Relaxed crystal structures

PaPt2B2C (I4/mmm), relaxed in r2SCAN:
{"group": "I4/mmm", "cell": {"a": 3.749, "c": 10.907}, "sites": [["Pa", "2a", 0, 0, 0], ["Pt", "4d", 0, 0.5, 0.25], ["B", "4e", 0, 0, 0.3638], ["C", "2b", 0, 0, 0.5]]}

PaRh2B2C (I4/mmm), relaxed in r2SCAN:
{"group": "I4/mmm", "cell": {"a": 3.791, "c": 10.217}, "sites": [["Pa", "2a", 0, 0, 0], ["Rh", "4d", 0, 0.5, 0.25], ["B", "4e", 0, 0, 0.3522], ["C", "2b", 0, 0, 0.5]]}

PaIr2B2C (I4/mmm), relaxed in r2SCAN:
{"group": "I4/mmm", "cell": {"a": 3.822, "c": 10.266}, "sites": [["Pa", "2a", 0, 0, 0], ["Ir", "4d", 0, 0.5, 0.25], ["B", "4e", 0, 0, 0.352], ["C", "2b", 0, 0, 0.5]]}

ThRu2B2C (I4/mmm), relaxed in r2SCAN:
{"group": "I4/mmm", "cell": {"a": 3.765, "c": 10.867}, "sites": [["Th", "2a", 0, 0, 0], ["Ru", "4d", 0, 0.5, 0.25], ["B", "4e", 0, 0, 0.3598], ["C", "2b", 0, 0, 0.5]]}
